Relaxed structures: I41/a CaMoO4(001) on P4/mmm K2PdCl4(001)

2 cells of CaMoO4(001) on 1 of K2PdCl4(001), with [110] along [100]; the film is strained by −4.9% and −4.9% in the plane and +4.5% along its normal. The learned potential PET-MAD placed the film on the substrate, for up to three pairs of terminations. DFT then relaxed up to 6 Å on each side of the interface, with the rest of the substrate held and the rest of the film rigid, and the same atoms of each slab alone.

The interface (14 Ca, 20 Cl, 10 K, 14 Mo, 56 O and 5 Pd atoms), relaxed in r2SCAN+rVV10:
119
Lattice="7.0043 0 0 0 7.0043 0 0 0 56" pbc="T T F"
K 0.012 3.504 7.237
Cl 1.639 1.634 8.941
Cl 5.358 1.631 8.921
Cl 1.641 5.364 8.948
Cl 5.36 5.363 8.935
Pd 7.002 7.001 8.977
K 3.504 0.002 10.901
K 7.001 3.503 11.008
Pd 0 0 12.974
Cl 1.637 1.637 12.974
Cl 5.367 1.637 12.974
Cl 1.637 5.367 12.974
Cl 5.367 5.367 12.974
K 3.502 0 14.979
K 0 3.502 14.979
Pd 0 0 16.985
Cl 1.637 1.637 16.985
Cl 5.367 1.637 16.985
Cl 1.637 5.367 16.985
Cl 5.367 5.367 16.985
K 3.502 0 18.991
K 0 3.502 18.991
Pd 0 0 20.996
Cl 1.637 1.637 20.996
Cl 5.367 1.637 20.996
Cl 1.637 5.367 20.996
Cl 5.367 5.367 20.996
K 3.502 7.002 22.998
K 6.994 3.52 23.102
Pd 6.998 0.012 25.072
Cl 1.606 1.674 25.065
Cl 5.371 1.658 25.066
Cl 1.623 5.373 25.067
Cl 5.386 5.356 25.144
K 3.48 0.042 26.683
O 3.707 1.549 28.986
O 6.539 2.045 28.989
O 0.313 5.089 28.992
O 3.143 5.582 28.991
Ca 1.623 1.837 30.003
Mo 5.133 1.803 29.988
Mo 1.717 5.329 29.994
Ca 5.228 5.292 29.999
O 5.468 0.33 30.935
O 4.861 3.286 30.936
O 1.985 3.844 30.94
O 1.38 6.801 30.941
O 3.126 1.503 31.913
O 0.217 2.134 31.933
O 6.627 4.998 31.933
O 3.721 5.629 31.913
Mo 3.423 0.064 32.897
Ca 6.926 0.064 32.899
Ca 3.425 3.566 32.899
Mo 6.926 3.566 32.925
O 4.851 0.384 33.886
O 5.494 3.253 33.908
O 1.356 3.887 33.903
O 1.997 6.755 33.891
O 0.251 1.511 34.847
O 3.753 5.013 34.847
O 3.095 2.127 34.855
O 6.598 5.629 34.855
Mo 1.672 1.815 35.851
Ca 5.175 1.814 35.855
Ca 1.673 5.316 35.855
Mo 5.174 5.317 35.851
O 1.973 0.394 36.856
O 1.356 3.236 36.85
O 5.475 3.896 36.856
O 4.858 6.738 36.85
O 6.61 1.485 37.81
O 3.726 2.146 37.805
O 3.108 4.987 37.81
O 0.224 5.648 37.805
Ca 3.423 0.064 38.807
Mo 6.924 0.064 38.809
Mo 3.422 3.566 38.809
Ca 6.925 3.567 38.807
O 1.344 0.375 39.807
O 2.002 3.262 39.814
O 4.846 3.877 39.807
O 5.504 6.765 39.814
O 3.753 1.511 40.755
O 6.598 2.127 40.763
O 0.251 5.013 40.755
O 3.095 5.629 40.763
Ca 1.673 1.814 41.763
Mo 5.174 1.815 41.76
Mo 1.672 5.317 41.76
Ca 5.175 5.316 41.763
O 5.475 0.394 42.764
O 4.858 3.236 42.758
O 1.973 3.896 42.764
O 1.356 6.738 42.758
O 3.093 1.494 43.74
O 0.239 2.135 43.735
O 6.595 4.996 43.74
O 3.741 5.638 43.735
Mo 3.422 0.064 44.719
Ca 6.926 0.063 44.737
Ca 3.423 3.565 44.737
Mo 6.924 3.566 44.719
O 4.859 0.374 45.699
O 5.491 3.259 45.704
O 1.357 3.876 45.699
O 1.988 6.761 45.704
O 0.204 1.516 46.718
O 3.14 2.116 46.723
O 3.706 5.018 46.718
O 6.642 5.619 46.723
Ca 5.173 1.808 47.625
Ca 1.671 5.31 47.625
Mo 1.672 1.81 47.681
Mo 5.174 5.312 47.681
O 1.905 0.38 48.669
O 1.437 3.235 48.672
O 5.408 3.882 48.669
O 4.939 6.737 48.672

The strained slab of I41/a CaMoO4(001) alone (14 Ca, 14 Mo and 56 O atoms), relaxed in r2SCAN+rVV10:
84
Lattice="7.0043 0 0 0 7.0043 0 0 0 33.6" pbc="T T F"
O 3.752 1.59 6.96
O 6.587 2.051 6.96
O 0.248 5.094 6.961
O 3.084 5.554 6.96
Ca 1.667 1.82 7.992
Mo 5.169 1.821 7.961
Mo 1.666 5.323 7.961
Ca 5.168 5.322 7.992
O 5.465 0.345 8.918
O 4.874 3.296 8.918
O 1.962 3.847 8.917
O 1.372 6.798 8.919
O 3.118 1.506 9.909
O 0.216 2.133 9.908
O 6.62 5.008 9.909
O 3.719 5.635 9.907
Mo 3.421 0.069 10.893
Ca 6.924 0.068 10.882
Ca 3.422 3.57 10.882
Mo 6.923 3.571 10.893
O 4.851 0.388 11.877
O 5.496 3.254 11.883
O 1.349 3.891 11.877
O 1.994 6.757 11.883
O 0.25 1.513 12.84
O 3.094 2.129 12.847
O 3.752 5.015 12.84
O 6.597 5.631 12.847
Mo 1.671 1.817 13.844
Ca 5.174 1.816 13.847
Ca 1.672 5.318 13.847
Mo 5.173 5.319 13.844
O 1.972 0.396 14.848
O 1.355 3.238 14.843
O 5.474 3.898 14.848
O 4.857 6.74 14.843
O 6.609 1.487 15.803
O 3.725 2.148 15.797
O 3.107 4.989 15.803
O 0.223 5.65 15.797
Ca 3.422 0.066 16.799
Mo 6.923 0.066 16.802
Mo 3.421 3.568 16.802
Ca 6.925 3.568 16.799
O 1.343 0.377 17.799
O 2.001 3.264 17.807
O 4.845 3.879 17.799
O 5.503 6.767 17.807
O 3.752 1.513 18.747
O 0.25 5.015 18.747
O 6.597 2.129 18.755
O 3.094 5.631 18.755
Ca 1.672 1.816 19.755
Mo 5.173 1.817 19.752
Mo 1.671 5.319 19.752
Ca 5.174 5.318 19.755
O 5.474 0.396 20.756
O 4.857 3.238 20.751
O 1.972 3.898 20.756
O 1.355 6.74 20.751
O 3.092 1.496 21.732
O 0.238 2.137 21.727
O 6.594 4.998 21.732
O 3.741 5.639 21.727
Mo 3.421 0.066 22.711
Ca 6.925 0.065 22.729
Ca 3.422 3.567 22.729
Mo 6.923 3.568 22.711
O 4.858 0.376 23.692
O 5.49 3.261 23.696
O 1.356 3.878 23.692
O 1.988 6.763 23.696
O 0.203 1.518 24.71
O 3.139 2.118 24.715
O 3.705 5.02 24.71
O 6.641 5.621 24.715
Ca 5.173 1.81 25.617
Ca 1.67 5.312 25.617
Mo 1.671 1.812 25.674
Mo 5.173 5.314 25.674
O 1.905 0.382 26.661
O 1.436 3.237 26.665
O 5.407 3.885 26.661
O 4.938 6.739 26.665
